Relaxed structures from a DFT study of Ti on Ga's site in GaP (F-43m)

They can include metastable forms and reference structures, such as a clean host or a free molecule. Learned potentials proposed many of the starting structures, and made any amorphous part.

A periodic cell (Ga127P128Ti, charge +1), relaxed in r2SCAN:
256
Lattice="-10.9039 10.9039 10.9039 10.9039 -10.9039 10.9039 10.9039 10.9039 -10.9039" pbc="T T T"
Ga 10.903 8.178 -8.178
Ga 8.18 10.905 -8.175
P 6.814 6.815 -6.814
P 12.266 6.816 -6.814
P 9.541 9.54 -6.814
P 6.815 12.267 -6.814
Ga 10.902 5.455 -5.453
Ga 8.177 8.179 -5.451
Ga 10.905 10.9 -5.453
Ga 16.353 5.451 -5.449
Ga 5.454 10.905 -5.449
Ga 8.179 13.625 -5.45
P 6.813 4.092 -4.089
P 12.266 4.093 -4.089
P 4.088 6.815 -4.088
P 9.54 6.816 -4.089
P 6.814 9.54 -4.088
P 4.088 12.267 -4.089
P 9.54 12.263 -4.089
P 6.809 14.988 -4.092
Ga 5.447 2.731 -2.731
Ga 10.903 2.738 -2.726
Ga 16.36 2.731 -2.72
Ga 2.725 5.452 -2.727
Ga 8.176 5.455 -2.727
Ga 13.63 5.455 -2.724
Ga 5.451 8.178 -2.726
Ga 10.903 8.178 -2.726
Ga 2.725 10.904 -2.725
Ga 8.176 10.9 -2.724
Ga 5.446 13.625 -2.72
P 1.362 1.363 -1.363
P 6.809 1.368 -1.36
P 12.268 1.374 -1.361
P 17.721 1.365 -1.362
P 4.088 4.089 -1.363
P 9.54 4.093 -1.362
P 14.994 4.092 -1.362
P 1.363 6.815 -1.364
P 6.814 6.816 -1.363
P 12.266 6.816 -1.362
P 4.088 9.54 -1.363
P 9.54 9.54 -1.362
P 1.362 12.267 -1.363
P 6.813 12.264 -1.362
P 4.085 14.991 -1.362
P 1.361 17.719 -1.362
Ga 0 0 0
Ga 10.926 0.024 0.025
Ga 16.365 0.007 0.007
Ga 2.726 2.724 -0.003
Ga 8.179 2.731 -0.001
Ga 13.636 2.735 0.007
Ga 5.454 5.451 -0.003
Ga 10.905 5.455 0.001
Ga 2.726 8.177 -0.003
Ga 8.177 8.177 0
Ga 5.449 10.901 0.001
Ga 10.902 10.9 0.001
Ga 2.722 13.628 0.001
Ga 8.17 13.62 0.007
Ga 5.442 16.349 0.007
Ga -0.002 16.356 0
Ga 2.722 19.08 0.001
P 1.362 -1.363 1.363
P 6.809 -1.36 1.368
P 12.268 -1.361 1.374
P 17.721 -1.362 1.365
P -1.364 1.363 1.363
P 4.089 1.362 1.363
P 9.537 1.368 1.368
P 14.994 1.365 1.365
P 1.363 4.087 1.36
P 6.815 4.089 1.363
P 12.267 4.092 1.365
P 4.09 6.814 1.36
P 9.541 6.816 1.363
P 1.363 9.541 1.359
P 6.814 9.541 1.363
P 4.088 12.266 1.364
P 9.54 12.264 1.365
P 1.362 14.993 1.363
P 6.812 14.991 1.365
P -1.363 17.719 1.363
P 4.085 17.718 1.365
Ga 5.447 -2.732 2.731
Ga 10.903 -2.726 2.738
Ga 16.36 -2.72 2.731
Ga 2.726 -0.003 2.724
Ga 8.179 -0.002 2.731
Ga 13.636 0.007 2.736
Ga 0.005 2.721 2.721
Ga 5.454 2.723 2.724
Ga 10.909 2.731 2.731
Ga 16.358 2.729 2.729
Ga 2.732 5.445 2.717
Ga 8.18 5.451 2.724
Ga 13.63 5.455 2.729
Ga -0.001 8.178 2.714
Ga 5.456 8.172 2.721
Ga 10.903 8.178 2.726
Ga 2.724 10.902 2.721
Ga 8.176 10.901 2.729
Ga -0.006 13.635 2.721
Ga 5.449 13.627 2.729
Ga 2.722 16.355 2.729
P 6.813 -4.09 4.092
P 12.266 -4.089 4.093
P 4.088 -1.363 4.089
P 9.54 -1.363 4.093
P 14.994 -1.362 4.092
P 1.363 1.36 4.088
P 6.815 1.362 4.089
P 12.267 1.365 4.092
P -1.367 4.084 4.084
P 4.09 4.087 4.087
P 9.54 4.089 4.089
P 14.993 4.09 4.09
P 1.364 6.813 4.078
P 6.817 6.814 4.088
P 12.265 6.815 4.089
P -1.365 9.542 4.078
P 4.093 9.544 4.084
P 9.541 9.54 4.089
P 1.365 12.272 4.084
P 6.814 12.266 4.09
P -1.364 14.996 4.088
P 4.088 14.992 4.09
Ga 2.732 2.716 5.445
Ga 0.022 5.427 5.428
Ga 5.461 5.445 5.445
Ga -2.751 8.201 5.428
Ga 2.75 8.155 5.428
Ga -0.023 10.928 5.428
Ga -2.734 13.639 5.445
Ga 10.902 -5.453 5.456
Ga 16.353 -5.449 5.451
Ga 2.725 -2.727 5.452
Ga 8.176 -2.727 5.456
Ga 13.63 -2.725 5.456
Ga 5.454 -0.003 5.451
Ga 10.905 0.001 5.456
Ga 8.18 2.724 5.451
Ga 13.63 2.728 5.455
Ga 10.904 5.452 5.452
Ga 16.35 5.454 5.454
Ga 8.181 8.177 5.451
Ga 13.626 8.179 5.451
Ga 5.456 10.902 5.454
Ga 2.724 13.635 5.454
Ga 8.176 13.628 5.455
P 6.814 -6.815 6.815
P 12.266 -6.815 6.816
P 4.088 -4.088 6.816
P 9.54 -4.089 6.816
P 1.363 -1.364 6.815
P 6.814 -1.363 6.816
P 12.266 -1.363 6.816
P 4.09 1.36 6.815
P 9.541 1.363 6.816
P 1.364 4.078 6.814
P 6.817 4.087 6.815
P 12.265 4.089 6.816
P -1.381 6.797 6.798
P 4.099 6.813 6.814
P 9.541 6.815 6.815
P 14.988 6.815 6.815
P -4.101 9.542 6.814
P 6.818 9.541 6.815
P 1.38 9.558 6.798
P -1.365 12.278 6.814
P 4.093 12.272 6.812
Ga 10.903 -8.178 8.178
Ga 8.177 -5.452 8.179
Ga 5.451 -2.726 8.178
Ga 10.903 -2.726 8.178
Ga 2.726 -0.003 8.177
Ga 8.177 0 8.177
Ga -0.001 2.714 8.178
Ga 5.456 2.721 8.173
Ga 10.903 2.726 8.178
Ga -2.751 5.427 8.201
Ga 2.75 5.427 8.156
Ga 8.181 5.451 8.177
Ga 13.626 5.451 8.18
Ga -5.465 8.178 8.178
Ti -0.001 8.178 8.178
Ga 5.463 8.178 8.178
Ga 10.903 8.178 8.178
Ga -2.751 10.928 8.155
Ga 2.75 10.928 8.201
Ga 8.181 10.905 8.179
P 9.541 -6.815 9.54
P 6.814 -4.089 9.54
P 4.088 -1.364 9.541
P 9.54 -1.363 9.54
P 1.363 1.359 9.541
P 6.814 1.363 9.541
P -1.365 4.078 9.543
P 4.093 4.084 9.544
P 9.541 4.089 9.541
P -4.101 6.813 9.543
P 6.818 6.815 9.541
P -6.819 9.541 9.541
P 4.099 9.542 9.543
P 9.541 9.541 9.541
P 1.38 6.797 9.559
P -1.381 9.558 9.559
Ga 8.18 -8.176 10.905
Ga 10.905 -5.453 10.901
Ga 5.454 -5.449 10.905
Ga 2.725 -2.725 10.904
Ga 8.176 -2.725 10.901
Ga 5.449 0.001 10.901
Ga 10.902 0.001 10.901
Ga 2.724 2.721 10.903
Ga 8.176 2.728 10.901
Ga -0.023 5.427 10.929
Ga 5.456 5.454 10.902
Ga -2.751 8.155 10.929
Ga 2.75 8.201 10.929
Ga 8.181 8.179 10.905
Ga -5.458 10.902 10.903
P 6.815 -6.814 12.268
P 4.088 -4.089 12.267
P 9.54 -4.089 12.263
P 1.362 -1.364 12.267
P 6.813 -1.363 12.264
P 4.088 1.363 12.267
P 9.54 1.365 12.264
P 1.365 4.084 12.272
P 6.814 4.09 12.266
P -1.365 6.813 12.278
P 4.093 6.812 12.272
Ga 8.179 -5.45 13.625
Ga 5.446 -2.72 13.625
Ga 2.722 0.001 13.628
Ga 8.17 0.007 13.621
Ga -0.006 2.721 13.635
Ga 5.449 2.729 13.628
Ga -2.734 5.445 13.64
Ga 2.724 5.454 13.635
Ga 8.176 5.455 13.628
P 6.809 -4.092 14.988
P 4.085 -1.363 14.992
P 1.362 1.363 14.993
P 6.812 1.365 14.991
P -1.364 4.087 14.996
P 4.088 4.09 14.993
Ga 5.442 0.007 16.349
Ga -0.002 0 16.356
Ga 2.722 2.728 16.355
P 1.361 -1.363 17.719
P -1.363 1.363 17.719
P 4.085 1.365 17.719
Ga 2.722 0.001 19.081

A periodic cell (Ga127P128Ti, net moment 1 μB), relaxed in r2SCAN:
256
Lattice="-10.9039 10.9039 10.9039 10.9039 -10.9039 10.9039 10.9039 10.9039 -10.9039" pbc="T T T"
Ga 8.171 10.902 -8.172
P 6.815 6.814 -6.815
P 9.543 9.538 -6.816
P 6.812 12.269 -6.812
Ga 5.452 5.453 -5.452
Ga 8.178 8.178 -5.453
Ga 13.628 8.175 -5.452
Ga 5.45 10.903 -5.451
P 6.814 4.089 -4.089
P 12.267 4.082 -4.083
P 4.091 6.82 -4.091
P 9.54 6.813 -4.089
P 6.816 9.542 -4.09
P 12.265 9.54 -4.091
P 4.089 12.266 -4.089
P 4.088 17.718 -4.088
Ga 5.451 2.729 -2.724
Ga 10.903 2.722 -2.722
Ga 16.356 2.726 -2.725
Ga 2.727 5.46 -2.727
Ga 8.178 5.452 -2.725
Ga 13.629 5.452 -2.725
Ga 5.453 8.181 -2.726
Ga 10.903 8.177 -2.727
Ga 2.726 10.904 -2.726
Ga 8.179 10.904 -2.727
Ga 5.453 13.627 -2.727
Ga 2.727 16.349 -2.727
P 1.39 1.414 -1.39
P 6.812 1.364 -1.362
P 12.268 1.362 -1.361
P 17.72 1.366 -1.36
P 4.102 4.109 -1.365
P 9.54 4.089 -1.362
P 14.992 4.091 -1.363
P 1.363 6.819 -1.363
P 6.82 6.822 -1.364
P 12.266 6.815 -1.363
P 4.09 9.542 -1.363
P 9.543 9.542 -1.364
P 1.363 12.266 -1.363
P 6.817 12.266 -1.363
P 4.091 14.988 -1.364
P 1.365 17.709 -1.365
Ti -0.001 0 0
Ga 5.449 0 0
Ga 10.903 0 0
Ga 16.357 0 0
Ga 8.176 2.727 0
Ga 13.63 2.727 0
Ga 2.743 2.753 -0.002
Ga -0.001 5.457 0
Ga 5.461 5.464 0.002
Ga 10.903 5.452 0
Ga 2.727 8.18 0
Ga 8.181 8.182 0.001
Ga -0.001 10.904 0
Ga 5.453 10.904 0
Ga 2.727 13.627 0
Ga 5.461 16.344 -0.001
Ga -0.001 16.351 0
Ga 2.743 19.055 0.003
P 6.812 -1.364 1.362
P 12.268 -1.362 1.361
P -1.391 1.414 1.391
P 4.087 1.366 1.361
P 9.539 1.362 1.361
P 14.994 1.364 1.362
P 1.365 4.099 1.366
P 6.814 4.091 1.363
P 12.267 4.089 1.363
P -1.364 6.819 1.364
P 4.091 6.82 1.364
P 9.541 6.815 1.364
P 1.363 9.542 1.364
P 6.817 9.542 1.364
P -1.364 12.266 1.363
P 4.09 12.266 1.364
P 1.363 14.989 1.364
P -1.366 17.709 1.366
P 4.102 17.699 1.365
P 1.39 20.393 1.391
Ga 10.903 -2.722 2.722
Ga 16.356 -2.726 2.725
Ga 2.731 0.002 2.732
Ga 8.176 0 2.724
Ga 13.631 0 2.724
Ga 5.45 2.726 2.725
Ga 10.904 2.722 2.722
Ga 16.355 2.729 2.725
Ga -0.003 2.753 2.744
Ga -2.728 5.46 2.728
Ga 2.727 5.458 2.728
Ga 8.178 5.452 2.726
Ga 13.629 5.452 2.726
Ga 0 8.18 2.727
Ga 5.453 8.18 2.727
Ga 10.903 8.177 2.727
Ga -2.727 10.904 2.726
Ga 2.726 10.904 2.726
Ga 8.179 10.904 2.728
Ga -0.001 13.627 2.727
Ga 5.453 13.627 2.727
Ga -2.728 16.349 2.728
Ga 2.727 16.347 2.728
Ga 0.002 19.055 2.744
P 6.814 -4.089 4.089
P 12.267 -4.082 4.083
P 4.091 -1.365 4.092
P 9.54 -1.362 4.087
P 14.994 -1.362 4.087
P 1.36 1.366 4.088
P 6.813 1.362 4.087
P 12.267 1.362 4.087
P -1.366 4.109 4.103
P 4.088 4.09 4.088
P 9.539 4.082 4.083
P 14.992 4.089 4.089
P -4.092 6.819 4.092
P 1.363 6.82 4.092
P 6.814 6.814 4.089
P 12.266 6.813 4.09
P -1.364 9.542 4.091
P 4.089 9.542 4.089
P 9.541 9.54 4.091
P -4.09 12.266 4.089
P 1.363 12.266 4.091
P 6.816 12.266 4.091
P -1.365 14.988 4.092
P 4.091 14.988 4.092
P 1.364 17.699 4.103
Ga 10.902 -5.44 5.443
Ga 10.905 5.44 5.443
Ga 5.452 -5.453 5.453
Ga 8.176 -2.723 5.45
Ga 13.63 -2.723 5.45
Ga -0.001 0 5.45
Ga 5.452 0.001 5.453
Ga 10.903 0 5.45
Ga -2.725 2.729 5.452
Ga 2.724 2.726 5.451
Ga 8.177 2.723 5.45
Ga 13.63 2.723 5.45
Ga -5.453 5.453 5.453
Ga 0.001 5.464 5.462
Ga 5.451 5.451 5.452
Ga -2.727 8.181 5.454
Ga 2.726 8.18 5.454
Ga 8.179 8.175 5.452
Ga -5.452 10.903 5.451
Ga -0.001 10.904 5.454
Ga 5.45 10.904 5.451
Ga -2.728 13.627 5.454
Ga 2.726 13.627 5.454
Ga -0.002 16.344 5.461
P 6.815 -6.814 6.816
P 12.268 -6.795 6.801
P 4.088 -4.089 6.815
P 9.539 -4.084 6.813
P 6.814 -1.362 6.815
P 12.267 -1.362 6.814
P -1.363 1.364 6.813
P 4.087 1.362 6.814
P 9.54 1.362 6.814
P -4.09 4.089 6.815
P 1.362 4.09 6.815
P 6.812 4.084 6.813
P 12.267 4.084 6.813
P -1.364 6.822 6.821
P 4.088 6.814 6.815
P 9.538 6.795 6.801
P -4.091 9.542 6.817
P 1.363 9.542 6.818
P 6.812 9.539 6.813
P 12.264 9.538 6.817
P -6.813 12.269 6.812
P -1.364 12.266 6.818
P 4.09 12.266 6.817
Ga 10.906 -8.151 8.16
Ga 8.176 -5.446 8.176
Ga 5.449 -2.723 8.177
Ga 10.903 -2.724 8.177
Ga 2.724 0 8.177
Ga 8.177 0 8.178
Ga 0 2.727 8.177
Ga 5.449 2.723 8.177
Ga 10.903 2.724 8.177
Ga 8.176 5.443 8.176
Ga -2.726 5.452 8.179
Ga 2.725 5.452 8.179
Ga -5.454 8.178 8.179
Ga 0 8.182 8.182
Ga 5.451 8.175 8.18
Ga 10.901 8.151 8.16
Ga -8.172 10.902 8.172
Ga -2.728 10.904 8.18
Ga 2.727 10.904 8.18
Ga 8.171 10.906 8.172
P 9.538 -6.805 9.538
P 6.812 -4.084 9.54
P 4.086 -1.362 9.541
P 9.54 -1.362 9.541
P 1.36 1.362 9.54
P 6.813 1.362 9.541
P -1.363 4.089 9.541
P 4.082 4.082 9.54
P 9.54 4.085 9.541
P -4.09 6.813 9.541
P 1.363 6.815 9.542
P 6.8 6.795 9.539
P -6.817 9.538 9.544
P -1.365 9.542 9.543
P 4.09 9.54 9.542
P 9.513 9.489 9.514
Ga 8.159 -8.151 10.907
Ga 5.442 -5.44 10.902
Ga 2.721 -2.722 10.904
Ga 8.176 -2.724 10.904
Ga -0.001 0 10.904
Ga 5.449 0 10.904
Ga -2.722 2.722 10.904
Ga 2.721 2.722 10.905
Ga 8.176 2.724 10.904
Ga 5.442 5.44 10.906
Ga -0.001 5.452 10.904
Ga -2.728 8.177 10.904
Ga 2.727 8.177 10.904
Ga 8.159 8.151 10.902
P 6.8 -6.795 12.269
P 4.082 -4.082 12.268
P 1.36 -1.362 12.268
P 6.813 -1.362 12.267
P -1.361 1.362 12.268
P 4.086 1.362 12.268
P -4.083 4.082 12.268
P 1.362 4.089 12.267
P 6.812 4.084 12.268
P -1.364 6.815 12.267
P 4.089 6.813 12.267
P 6.816 9.538 12.265
Ga 5.449 -2.723 13.631
Ga 2.724 0 13.632
Ga -0.001 2.727 13.631
Ga 5.449 2.723 13.631
Ga -2.726 5.452 13.63
Ga 2.725 5.452 13.63
Ga -5.453 8.175 13.628
P 4.087 -1.362 14.994
P 1.362 1.364 14.995
P -1.364 4.091 14.993
P 4.088 4.089 14.993
Ga 2.724 -2.726 16.357
Ga -0.001 0 16.358
Ga -2.726 2.726 16.357
Ga 2.724 2.729 16.356
P -1.361 1.366 17.721

A periodic cell (Ga127P128Ti, charge -1, net moment 2 μB), relaxed in r2SCAN:
256
Lattice="-10.9039 10.9039 10.9039 10.9039 -10.9039 10.9039 10.9039 10.9039 -10.9039" pbc="T T T"
Ga 10.925 8.168 -8.167
Ga 8.167 10.925 -8.167
P 6.817 6.817 -6.817
P 12.268 6.796 -6.796
P 9.54 9.541 -6.82
P 6.795 12.269 -6.796
Ga 5.455 5.456 -5.455
Ga 8.183 8.184 -5.458
Ga 10.906 5.442 -5.441
Ga 5.441 10.907 -5.441
P 6.818 4.092 -4.091
P 12.267 4.081 -4.08
P 4.091 6.818 -4.091
P 9.541 6.815 -4.089
P 6.814 9.541 -4.089
P 4.08 12.267 -4.08
Ga 5.452 2.73 -2.729
Ga 10.904 2.721 -2.721
Ga 16.362 2.72 -2.72
Ga 13.631 5.45 -2.723
Ga 2.729 5.453 -2.729
Ga 8.18 5.454 -2.727
Ga 5.454 8.18 -2.727
Ga 10.905 8.179 -2.729
Ga 2.72 10.904 -2.721
Ga 8.178 10.905 -2.729
Ga 5.449 13.631 -2.723
Ga 2.719 16.362 -2.72
P 1.404 1.405 -1.405
P 6.811 1.363 -1.363
P 12.268 1.361 -1.36
P 17.724 1.363 -1.363
P 4.107 4.108 -1.364
P 9.54 4.088 -1.362
P 14.993 4.089 -1.362
P 1.362 6.812 -1.363
P 6.822 6.823 -1.363
P 12.266 6.816 -1.363
P 4.088 9.54 -1.362
P 9.543 9.543 -1.365
P 1.36 12.269 -1.36
P 6.815 12.266 -1.363
P 4.088 14.994 -1.362
P 1.362 17.724 -1.363
Ti -0.001 0 0
Ga 5.441 0 0
Ga 10.903 0 0
Ga 16.365 0 0
Ga 2.736 2.736 -0.021
Ga 8.174 2.725 -0.001
Ga 13.633 2.725 0.002
Ga -0.001 5.442 0
Ga 5.461 5.462 -0.002
Ga 10.903 5.452 0
Ga 2.725 8.174 -0.001
Ga 8.182 8.183 0
Ga -0.001 10.904 0
Ga 5.451 10.904 0
Ga 2.725 13.633 0.002
Ga -0.001 16.366 0
P 1.404 -1.405 1.405
P 6.811 -1.363 1.363
P 12.268 -1.361 1.361
P 17.724 -1.363 1.363
P -1.406 1.405 1.405
P 4.083 1.363 1.363
P 9.538 1.361 1.361
P 14.995 1.363 1.363
P 1.362 4.084 1.363
P 6.813 4.089 1.363
P 12.267 4.088 1.363
P -1.364 6.812 1.363
P 4.088 6.814 1.363
P 9.541 6.816 1.364
P 1.36 9.539 1.361
P 6.815 9.542 1.364
P -1.361 12.269 1.361
P 4.088 12.267 1.363
P 1.362 14.996 1.363
P -1.364 17.724 1.363
Ga 5.452 -2.729 2.73
Ga 10.904 -2.721 2.721
Ga 16.362 -2.72 2.72
Ga 2.736 -0.022 2.737
Ga 8.174 -0.001 2.726
Ga 13.633 0.001 2.726
Ga -0.022 2.736 2.737
Ga 5.445 2.72 2.72
Ga 10.903 2.721 2.721
Ga 16.354 2.73 2.73
Ga 2.719 5.445 2.72
Ga 8.176 5.45 2.724
Ga -2.73 5.453 2.73
Ga 13.627 5.454 2.728
Ga -0.002 8.174 2.726
Ga 5.449 8.176 2.724
Ga 10.902 8.179 2.73
Ga -2.722 10.904 2.721
Ga 2.72 10.903 2.721
Ga 8.178 10.903 2.73
Ga 0.001 13.633 2.726
Ga 5.454 13.628 2.728
Ga -2.721 16.362 2.72
Ga 2.729 16.355 2.73
P 6.818 -4.091 4.092
P 12.267 -4.081 4.081
P 4.107 -1.365 4.108
P 9.54 -1.362 4.089
P 14.993 -1.363 4.089
P 1.362 1.363 4.084
P 6.813 1.363 4.089
P 12.267 1.362 4.089
P -1.365 4.108 4.108
P 4.086 4.086 4.087
P 9.54 4.081 4.081
P 14.989 4.092 4.092
P -4.092 6.818 4.092
P 1.362 6.814 4.089
P 6.812 6.812 4.086
P 12.266 6.815 4.09
P -1.363 9.54 4.089
P 4.08 9.54 4.081
P 9.54 9.541 4.093
P -4.081 12.267 4.081
P 1.362 12.267 4.089
P 6.814 12.266 4.09
P -1.363 14.994 4.089
P 4.091 14.989 4.092
Ga 10.906 -5.442 5.442
Ga 13.631 -2.724 5.45
Ga -0.001 0 5.442
Ga 2.719 2.72 5.446
Ga 8.176 2.724 5.45
Ga 5.448 5.448 5.449
Ga 10.9 5.442 5.442
Ga 2.723 8.176 5.45
Ga -5.442 10.907 5.442
Ga 5.441 10.901 5.442
Ga -2.724 13.631 5.45
Ga 5.455 -5.456 5.456
Ga 2.729 -2.729 5.453
Ga 8.18 -2.727 5.455
Ga 5.461 -0.003 5.462
Ga 10.903 0 5.452
Ga -2.73 2.73 5.453
Ga 13.627 2.727 5.455
Ga -5.456 5.456 5.456
Ga -0.003 5.462 5.462
Ga -2.728 8.18 5.455
Ga 8.174 8.174 5.452
Ga -0.001 10.904 5.452
Ga 2.727 13.628 5.455
P 6.817 -6.817 6.818
P 12.268 -6.796 6.796
P 4.091 -4.092 6.819
P 9.541 -4.09 6.815
P 1.362 -1.363 6.812
P 6.822 -1.364 6.823
P 12.266 -1.363 6.816
P -1.364 1.363 6.812
P 4.088 1.363 6.814
P 9.541 1.363 6.816
P -4.092 4.092 6.819
P 1.362 4.089 6.814
P 6.812 4.085 6.813
P 12.266 4.09 6.815
P -6.818 6.817 6.818
P -1.364 6.823 6.823
P 4.085 6.812 6.813
P 9.539 6.796 6.796
P -4.09 9.541 6.815
P 1.363 9.542 6.816
P 6.795 9.539 6.796
P -6.797 12.268 6.796
P -1.364 12.266 6.816
P 4.089 12.266 6.815
Ga 10.925 -8.168 8.168
Ga 8.183 -5.458 8.184
Ga 5.454 -2.727 8.181
Ga 10.905 -2.73 8.179
Ga 2.725 -0.001 8.175
Ga 8.182 0 8.183
Ga -0.002 2.725 8.175
Ga 5.449 2.724 8.177
Ga 10.902 2.73 8.179
Ga 2.723 5.45 8.177
Ga -2.728 5.454 8.181
Ga 8.174 5.451 8.175
Ga -5.459 8.184 8.184
Ga -0.001 8.183 8.183
Ga 5.451 8.174 8.175
Ga 10.882 8.168 8.168
Ga -8.168 10.925 8.168
Ga -2.73 10.905 8.179
Ga 2.729 10.903 8.179
Ga 8.167 10.882 8.168
P 9.54 -6.82 9.541
P 6.814 -4.09 9.542
P 4.088 -1.362 9.541
P 9.543 -1.365 9.544
P 1.36 1.361 9.539
P 6.815 1.363 9.542
P -1.363 4.088 9.541
P 4.08 4.081 9.541
P 9.54 4.092 9.541
P -4.09 6.815 9.542
P 1.363 6.816 9.542
P 6.795 6.796 9.54
P -6.821 9.541 9.541
P -1.366 9.543 9.544
P 4.092 9.541 9.541
P 9.498 9.499 9.499
Ga 8.167 -8.168 10.926
Ga 5.441 -5.442 10.907
Ga 2.72 -2.721 10.905
Ga 8.178 -2.73 10.906
Ga -0.001 0 10.904
Ga 5.451 0 10.904
Ga -2.722 2.721 10.905
Ga 2.72 2.721 10.904
Ga 8.178 2.73 10.903
Ga -5.442 5.442 10.907
Ga 5.441 5.442 10.901
Ga -0.001 5.452 10.904
Ga -8.168 8.168 10.926
Ga -2.73 8.179 10.906
Ga 2.729 8.179 10.903
Ga 8.167 8.168 10.883
P 6.795 -6.796 12.269
P 4.08 -4.081 12.268
P 1.36 -1.361 12.269
P 6.815 -1.363 12.267
P -1.361 1.361 12.269
P 4.088 1.362 12.268
P -4.081 4.081 12.268
P 1.362 4.088 12.268
P 6.814 4.09 12.267
P -6.797 6.796 12.269
P -1.364 6.816 12.267
P 4.089 6.815 12.267
Ga 5.449 -2.724 13.632
Ga 2.725 0.001 13.634
Ga 0.001 2.725 13.634
Ga 5.454 2.727 13.628
Ga -2.724 5.45 13.632
Ga 2.727 5.454 13.628
P 4.088 -1.363 14.994
P 1.362 1.363 14.996
P -1.363 4.089 14.994
P 4.091 4.092 14.99
Ga 2.719 -2.72 16.363
Ga -0.001 0 16.366
Ga -2.721 2.72 16.363
Ga 2.729 2.73 16.355
P 1.362 -1.363 17.725
P -1.364 1.363 17.725
